Relaxed structures from a DFT study of C on Ga's site at the As core of the 30° Shockley partial in GaAs (F-43m)

They can include metastable forms and reference structures, such as a clean host or a free molecule. Learned potentials proposed many of the starting structures, and made any amorphous part.

The host after the guest has left (288 As and 288 Ga atoms), relaxed in r2SCAN:
576
Lattice="21.4436 -19.6645 0.9696 20.3312 19.6645 -0.8532 0 0 16.0337" pbc="T T T"
As 12.495 9.406 -0.36
Ga 28.73 10.24 -0.288
As 17.191 6.127 -0.184
As 24.156 6.126 -0.154
Ga 19.513 6.939 -0.151
Ga 26.462 6.942 -0.208
As 19.49 9.395 -0.165
As 26.432 9.396 -0.211
Ga 14.829 10.215 -0.234
Ga 21.808 10.21 -0.159
As 14.853 12.675 -0.206
Ga 24.13 13.488 -0.152
Ga 17.254 3.673 -0.115
Ga 24.223 3.673 -0.101
As 21.817 12.667 -0.124
Ga 17.184 13.486 -0.132
As 24.18 15.947 -0.077
As 17.243 15.94 -0.047
Ga 19.57 16.773 -0.019
Ga 15.059 0.411 0.078
Ga 26.858 -2.859 0.235
As 12.734 -0.434 0.191
Ga 12.941 -2.882 0.292
As 31.645 -3.583 0.393
Ga 10.671 -6.139 0.479
Ga 31.624 -6.065 0.493
As 10.637 -3.659 0.493
As 8.381 -6.982 0.597
Ga 6.169 -2.904 0.715
As 6.413 -0.439 0.811
Ga 34.002 -2.805 0.86
Ga 4.085 0.417 0.934
As 41.18 -0.429 1.105
Ga 38.905 0.416 1.164
As 4.247 2.874 1.195
As 34.17 -0.364 1.28
Ga 6.596 3.678 1.253
As 6.646 6.14 1.357
Ga 34.49 3.747 1.51
As 34.527 6.189 1.544
Ga 8.987 6.932 1.549
Ga 11.329 10.258 1.615
As 11.386 2.786 1.706
As 32.191 2.994 1.673
As 13.678 6.114 1.725
Ga 29.907 6.994 1.667
As 29.891 9.434 1.688
Ga 13.724 3.651 1.807
Ga 27.678 3.677 1.848
As 27.621 6.133 1.788
Ga 16.01 6.937 1.805
Ga 22.993 6.934 1.85
As 15.998 9.396 1.783
As 22.96 9.386 1.841
Ga 18.325 10.211 1.836
Ga 25.269 10.197 1.803
As 25.258 12.646 1.84
As 18.438 2.857 1.906
As 25.381 2.854 1.909
Ga 20.749 3.671 1.916
As 20.681 6.123 1.859
As 18.34 12.668 1.872
Ga 20.661 13.488 1.889
Ga 23.03 16.782 1.945
As 30.044 -0.409 1.95
Ga 18.589 0.408 2.034
Ga 25.517 0.402 2.011
As 20.714 15.945 1.969
As 16.3 -0.421 2.053
As 23.215 -0.42 2.054
As 18.724 -16.786 2.209
Ga 21.036 -15.953 2.177
As 21.043 -3.686 2.194
Ga 16.41 -2.873 2.201
Ga 23.355 -2.871 2.192
As 21.103 -13.499 2.251
Ga 16.498 -12.67 2.313
Ga 23.421 -12.677 2.262
As 16.502 -10.219 2.34
As 23.448 -10.223 2.288
Ga 18.811 -9.405 2.293
Ga 25.773 -9.411 2.334
As 18.788 -6.952 2.278
As 25.767 -6.956 2.305
Ga 14.16 -6.163 2.336
Ga 21.101 -6.139 2.259
As 14.118 -3.71 2.276
As 28.052 -3.679 2.282
Ga 30.373 -2.821 2.318
Ga 11.628 0.385 2.266
Ga 11.876 -9.447 2.427
As 11.865 -7.005 2.426
Ga 28.093 -6.134 2.377
Ga 32.172 0.653 2.374
As 30.451 -10.257 2.48
As 32.793 -6.932 2.534
Ga 7.228 -6.213 2.629
Ga 9.524 -3.008 2.619
As 7.226 -3.773 2.709
Ga 35.135 -6.148 2.757
As 35.19 -3.69 2.844
Ga 37.547 -2.89 2.939
As 2.86 -0.415 2.911
Ga 7.354 0.435 2.938
Ga 0.565 0.421 2.992
As 9.519 -0.615 3.25
As 37.788 -0.438 3.157
Ga 35.506 0.363 3.254
As 7.759 2.854 3.279
As 35.618 2.851 3.461
Ga 10.149 3.605 3.622
As 10.155 6.084 3.596
Ga 33.372 7.014 3.561
As 12.495 9.41 3.647
Ga 31.085 3.85 3.687
As 31.049 6.267 3.677
Ga 12.49 6.936 3.699
Ga 28.73 10.205 3.718
As 14.949 2.852 3.844
As 28.843 2.863 3.839
As 17.196 6.132 3.824
Ga 26.461 6.939 3.799
As 19.49 9.394 3.843
As 26.427 9.388 3.797
Ga 14.828 10.222 3.775
Ga 21.806 10.207 3.849
As 14.85 12.685 3.804
As 21.912 2.851 3.933
Ga 17.262 3.682 3.889
Ga 24.216 3.665 3.907
As 24.155 6.119 3.853
Ga 19.517 6.941 3.856
As 21.807 12.661 3.884
Ga 17.184 13.492 3.88
Ga 24.116 13.476 3.857
As 24.14 15.93 3.931
Ga 22.038 0.399 4.044
Ga 28.916 0.381 3.975
As 17.243 15.948 3.974
Ga 19.575 16.781 3.993
As 19.732 -0.414 4.068
As 26.632 -0.422 4.054
Ga 15.215 0.414 4.062
As 22.189 -16.783 4.165
Ga 17.578 -15.965 4.233
Ga 24.519 -15.955 4.175
As 17.563 -3.683 4.218
As 24.533 -3.692 4.218
Ga 19.868 -2.865 4.184
As 12.971 -0.458 4.153
As 17.64 -13.507 4.299
As 24.587 -13.499 4.26
Ga 19.949 -12.684 4.265
Ga 26.921 -12.694 4.325
As 19.967 -10.228 4.292
As 26.952 -10.229 4.348
Ga 22.283 -9.411 4.291
As 15.315 -6.954 4.343
As 22.268 -6.957 4.27
Ga 17.621 -6.136 4.28
Ga 24.588 -6.144 4.294
Ga 12.987 -2.92 4.297
Ga 26.851 -2.866 4.251
As 13.031 -10.205 4.438
Ga 15.34 -9.404 4.351
As 29.298 -6.935 4.407
As 31.658 -3.584 4.398
Ga 29.285 -9.409 4.458
Ga 10.73 -6.31 4.478
Ga 31.628 -6.067 4.5
As 10.758 -3.899 4.486
As 8.395 -7.02 4.603
Ga 6.101 -2.898 4.728
Ga 34.037 -2.846 4.854
As 6.143 -0.425 4.865
Ga 32.251 0.65 4.858
Ga 3.907 0.445 4.971
As 41.197 -0.419 5.122
Ga 38.895 0.411 5.199
As 4.222 2.886 5.212
As 34.371 -0.433 5.279
Ga 6.582 3.688 5.275
As 6.637 6.145 5.377
Ga 34.509 3.752 5.479
As 34.534 6.193 5.534
As 32.227 2.975 5.635
Ga 8.982 6.93 5.565
Ga 11.328 10.256 5.625
As 11.428 2.809 5.691
As 13.69 6.131 5.729
Ga 29.904 7.004 5.711
As 29.89 9.441 5.718
As 9.583 -0.622 5.776
Ga 13.743 3.675 5.805
Ga 27.671 3.682 5.826
As 27.618 6.137 5.798
Ga 16.018 6.946 5.812
As 16.002 9.402 5.79
As 22.962 9.388 5.849
Ga 18.328 10.211 5.845
Ga 25.272 10.2 5.812
As 25.263 12.652 5.843
As 30.24 -0.351 5.946
As 18.435 2.857 5.918
As 25.376 2.854 5.917
Ga 20.748 3.67 5.928
As 20.681 6.123 5.868
Ga 22.994 6.935 5.857
As 18.343 12.666 5.88
Ga 20.662 13.486 5.899
Ga 25.484 0.401 6.041
As 20.714 15.941 5.981
Ga 23.029 16.773 5.964
As 16.282 -0.415 6.121
As 23.195 -0.424 6.065
Ga 11.766 0.396 6.085
Ga 18.581 0.409 6.074
As 18.722 -16.788 6.22
Ga 21.037 -15.959 6.186
As 21.04 -3.687 6.198
Ga 16.411 -2.868 6.224
Ga 23.351 -2.873 6.201
As 21.104 -13.502 6.26
Ga 16.503 -12.666 6.315
Ga 23.425 -12.683 6.27
As 16.503 -10.217 6.341
As 23.452 -10.225 6.297
Ga 18.811 -9.405 6.298
Ga 25.777 -9.409 6.34
As 18.788 -6.953 6.282
As 25.776 -6.949 6.313
Ga 21.099 -6.139 6.265
As 14.118 -3.704 6.316
As 28.075 -3.66 6.288
Ga 30.401 -2.784 6.317
Ga 14.157 -6.158 6.361
Ga 28.104 -6.121 6.383
Ga 9.557 -3.011 6.417
As 30.449 -10.258 6.492
Ga 11.876 -9.44 6.479
As 11.862 -6.997 6.506
As 32.79 -6.933 6.545
Ga 7.234 -6.203 6.619
As 7.251 -3.758 6.676
Ga 35.131 -6.147 6.775
Ga 7.492 0.415 6.756
As 35.176 -3.688 6.877
Ga 37.527 -2.876 6.955
As 2.844 -0.426 6.978
Ga 0.565 0.421 7.035
As 37.709 -0.416 7.192
Ga 35.413 0.447 7.329
As 7.796 2.828 7.269
As 35.598 2.907 7.479
Ga 10.17 3.587 7.617
As 10.164 6.072 7.602
Ga 33.378 6.968 7.565
Ga 31.084 3.723 7.674
As 31.07 6.174 7.676
Ga 12.493 6.932 7.707
As 12.495 9.406 7.656
Ga 28.73 10.24 7.728
As 28.811 2.881 7.838
As 17.191 6.127 7.833
Ga 26.462 6.942 7.809
As 26.432 9.396 7.806
Ga 14.829 10.215 7.783
As 14.853 12.675 7.811
Ga 28.995 0.437 7.911
As 14.928 2.855 7.853
As 21.919 2.853 7.942
Ga 17.254 3.673 7.901
Ga 24.223 3.673 7.916
As 24.156 6.126 7.863
Ga 19.514 6.939 7.865
As 19.49 9.395 7.852
Ga 21.808 10.21 7.858
As 21.817 12.667 7.893
Ga 17.184 13.486 7.884
Ga 24.13 13.487 7.865
As 24.181 15.947 7.939
As 26.694 -0.411 8.032
As 17.243 15.94 7.97
Ga 19.57 16.773 7.998
As 19.759 -0.42 8.076
Ga 15.06 0.411 8.094
Ga 22.049 0.402 8.058
As 22.188 -16.782 8.18
Ga 17.579 -15.957 8.244
Ga 24.515 -15.951 8.192
As 17.576 -3.693 8.226
As 24.538 -3.685 8.224
Ga 19.877 -2.871 8.194
As 12.735 -0.434 8.207
As 17.637 -13.499 8.308
As 24.585 -13.497 8.276
Ga 19.949 -12.681 8.273
Ga 26.916 -12.684 8.339
As 19.966 -10.224 8.3
Ga 22.283 -9.408 8.297
As 15.325 -6.97 8.349
As 22.269 -6.953 8.277
Ga 17.629 -6.145 8.288
Ga 24.59 -6.14 8.3
Ga 12.941 -2.883 8.307
Ga 26.858 -2.859 8.252
As 13.047 -10.256 8.445
As 26.95 -10.223 8.358
Ga 15.346 -9.42 8.359
As 29.295 -6.933 8.417
As 31.645 -3.583 8.41
Ga 29.284 -9.406 8.467
Ga 10.671 -6.139 8.496
Ga 31.625 -6.064 8.51
As 10.638 -3.66 8.509
As 8.382 -6.982 8.613
Ga 6.17 -2.904 8.731
As 6.413 -0.439 8.828
Ga 34.003 -2.805 8.876
Ga 4.085 0.416 8.95
As 41.18 -0.429 9.122
Ga 38.906 0.416 9.181
As 4.248 2.874 9.212
As 34.17 -0.363 9.296
Ga 6.596 3.678 9.269
As 6.646 6.14 9.374
Ga 34.49 3.747 9.527
As 34.527 6.19 9.561
Ga 8.987 6.932 9.566
Ga 11.329 10.258 9.632
As 11.386 2.787 9.723
As 32.191 2.995 9.69
As 13.678 6.115 9.742
Ga 29.908 6.995 9.684
As 29.891 9.434 9.705
Ga 13.724 3.652 9.823
As 27.621 6.133 9.805
Ga 16.01 6.937 9.822
As 15.998 9.396 9.8
Ga 25.27 10.197 9.82
As 18.438 2.857 9.923
As 25.381 2.854 9.926
Ga 20.748 3.671 9.933
Ga 27.679 3.677 9.864
As 20.681 6.123 9.876
Ga 22.993 6.934 9.867
As 22.961 9.386 9.858
Ga 18.325 10.211 9.853
As 25.258 12.647 9.857
As 18.341 12.668 9.889
Ga 20.662 13.488 9.905
As 30.045 -0.408 9.967
Ga 25.517 0.402 10.028
As 20.714 15.945 9.986
Ga 23.031 16.782 9.962
As 16.299 -0.421 10.07
As 23.216 -0.42 10.071
Ga 18.589 0.408 10.051
As 18.725 -16.786 10.226
Ga 21.036 -15.954 10.194
As 21.043 -3.686 10.211
Ga 16.41 -2.873 10.218
Ga 23.355 -2.871 10.209
As 21.103 -13.499 10.268
Ga 16.498 -12.669 10.33
Ga 23.421 -12.677 10.279
As 23.448 -10.223 10.305
Ga 18.811 -9.405 10.31
As 18.788 -6.952 10.295
As 25.767 -6.955 10.322
Ga 21.101 -6.139 10.276
As 14.118 -3.71 10.293
As 28.052 -3.678 10.299
Ga 30.373 -2.821 10.335
Ga 11.628 0.386 10.281
As 16.502 -10.219 10.357
Ga 11.876 -9.447 10.444
Ga 25.773 -9.411 10.35
As 11.865 -7.005 10.443
Ga 14.161 -6.163 10.353
Ga 28.093 -6.134 10.394
Ga 32.173 0.654 10.39
As 30.451 -10.256 10.497
As 32.793 -6.932 10.551
Ga 7.228 -6.213 10.646
Ga 9.524 -3.008 10.635
As 7.226 -3.773 10.726
Ga 35.135 -6.148 10.774
As 35.19 -3.691 10.861
As 2.862 -0.415 10.928
Ga 37.547 -2.89 10.956
Ga 0.566 0.421 11.01
Ga 7.354 0.436 10.954
As 37.788 -0.438 11.173
As 9.519 -0.614 11.265
Ga 35.506 0.363 11.27
As 7.76 2.856 11.296
As 35.618 2.851 11.478
Ga 10.149 3.607 11.639
As 10.155 6.086 11.613
Ga 33.372 7.014 11.577
Ga 31.085 3.851 11.704
As 31.049 6.267 11.694
Ga 12.489 6.937 11.716
As 12.495 9.41 11.664
Ga 28.73 10.206 11.735
As 17.196 6.132 11.841
Ga 26.461 6.939 11.816
As 26.427 9.388 11.813
Ga 14.828 10.223 11.792
As 14.85 12.685 11.821
As 14.948 2.853 11.86
As 21.911 2.851 11.95
As 28.843 2.863 11.856
Ga 17.262 3.682 11.906
Ga 24.216 3.666 11.924
As 24.155 6.119 11.87
Ga 19.517 6.941 11.873
As 19.49 9.394 11.86
Ga 21.806 10.207 11.866
As 21.807 12.661 11.901
Ga 17.184 13.492 11.897
Ga 24.116 13.476 11.874
As 24.14 15.931 11.948
Ga 28.916 0.381 11.992
As 17.244 15.948 11.99
Ga 19.576 16.781 12.01
As 19.731 -0.414 12.085
As 26.632 -0.422 12.07
Ga 15.213 0.414 12.079
Ga 22.038 0.399 12.06
As 22.189 -16.783 12.182
Ga 17.578 -15.965 12.25
Ga 24.519 -15.955 12.192
As 17.563 -3.683 12.235
As 24.533 -3.692 12.235
Ga 19.868 -2.865 12.201
As 12.968 -0.457 12.169
As 17.64 -13.506 12.316
As 24.587 -13.499 12.277
Ga 19.949 -12.684 12.282
Ga 26.921 -12.694 12.342
As 19.967 -10.228 12.309
Ga 22.283 -9.411 12.307
As 22.268 -6.957 12.287
Ga 17.621 -6.136 12.297
Ga 24.588 -6.144 12.311
Ga 12.987 -2.919 12.313
Ga 26.851 -2.866 12.268
As 26.952 -10.229 12.365
Ga 15.34 -9.404 12.368
As 15.314 -6.953 12.36
As 29.298 -6.935 12.424
As 31.658 -3.584 12.415
As 13.031 -10.205 12.455
Ga 29.285 -9.409 12.475
Ga 10.73 -6.309 12.495
Ga 31.628 -6.067 12.517
As 10.757 -3.898 12.503
As 8.395 -7.019 12.619
Ga 6.101 -2.899 12.745
Ga 34.037 -2.846 12.871
As 6.145 -0.425 12.882
Ga 32.251 0.65 12.875
Ga 3.909 0.445 12.988
As 41.198 -0.419 13.139
Ga 38.895 0.411 13.216
As 4.222 2.886 13.228
As 34.371 -0.433 13.295
Ga 6.583 3.688 13.292
As 6.638 6.145 13.394
Ga 34.509 3.752 13.495
As 34.534 6.193 13.55
Ga 8.982 6.931 13.582
Ga 11.328 10.256 13.642
As 11.427 2.81 13.708
As 32.227 2.975 13.652
As 13.689 6.132 13.746
Ga 29.904 7.004 13.728
As 29.89 9.441 13.735
As 9.582 -0.621 13.792
Ga 13.743 3.676 13.822
Ga 27.671 3.682 13.843
As 27.618 6.138 13.814
Ga 16.018 6.946 13.829
As 16.002 9.402 13.807
Ga 25.272 10.2 13.829
As 18.434 2.857 13.935
As 25.376 2.854 13.933
Ga 20.747 3.67 13.945
As 20.681 6.123 13.885
Ga 22.994 6.935 13.874
As 22.962 9.388 13.866
Ga 18.328 10.211 13.861
As 18.343 12.666 13.896
As 25.263 12.652 13.86
Ga 20.662 13.486 13.916
As 30.24 -0.351 13.963
As 20.714 15.941 13.998
Ga 23.029 16.774 13.981
As 16.28 -0.414 14.137
As 23.195 -0.424 14.082
Ga 11.765 0.397 14.102
Ga 18.58 0.409 14.091
Ga 25.484 0.401 14.057
As 18.722 -16.788 14.237
Ga 21.037 -15.959 14.203
As 21.039 -3.687 14.215
Ga 16.41 -2.867 14.241
Ga 23.351 -2.873 14.217
As 21.104 -13.502 14.277
Ga 16.503 -12.666 14.332
Ga 23.425 -12.683 14.287
As 23.452 -10.225 14.314
Ga 18.811 -9.405 14.315
As 18.788 -6.953 14.298
As 25.775 -6.949 14.33
Ga 21.099 -6.139 14.282
As 14.117 -3.703 14.333
As 28.075 -3.66 14.305
Ga 30.401 -2.784 14.334
As 16.503 -10.217 14.358
Ga 25.777 -9.408 14.357
Ga 14.157 -6.158 14.378
Ga 28.104 -6.121 14.4
Ga 9.556 -3.01 14.434
As 30.449 -10.258 14.509
Ga 11.876 -9.44 14.496
As 11.862 -6.997 14.523
As 32.79 -6.933 14.562
Ga 7.234 -6.203 14.636
As 7.251 -3.757 14.693
Ga 35.131 -6.147 14.792
Ga 7.492 0.415 14.774
As 35.176 -3.689 14.894
Ga 37.527 -2.876 14.972
As 2.845 -0.426 14.995
Ga 0.566 0.421 15.052
As 37.709 -0.415 15.208
Ga 35.412 0.447 15.346
As 7.796 2.828 15.286
As 35.598 2.907 15.495
Ga 10.17 3.588 15.635
As 10.164 6.073 15.619
Ga 33.378 6.968 15.582
Ga 31.084 3.723 15.69
As 31.07 6.173 15.693
Ga 12.493 6.932 15.724
Ga 28.995 0.437 15.928
As 14.927 2.855 15.87
As 28.811 2.881 15.855
As 26.693 -0.411 16.049
As 21.919 2.853 15.959
As 19.759 -0.42 16.092
Ga 22.049 0.402 16.074
As 22.188 -16.782 16.196
Ga 24.515 -15.951 16.209
As 17.575 -3.693 16.243
As 24.538 -3.685 16.241
Ga 19.877 -2.871 16.21
Ga 17.578 -15.957 16.261
As 17.637 -13.499 16.325
As 24.585 -13.497 16.293
Ga 19.949 -12.681 16.29
As 19.966 -10.224 16.316
Ga 22.283 -9.408 16.314
As 22.269 -6.953 16.294
Ga 17.628 -6.145 16.305
Ga 24.59 -6.14 16.317
Ga 26.916 -12.684 16.356
As 26.95 -10.223 16.375
Ga 15.346 -9.42 16.376
As 15.325 -6.97 16.366
As 29.295 -6.933 16.434
As 13.047 -10.257 16.461
Ga 29.284 -9.406 16.484
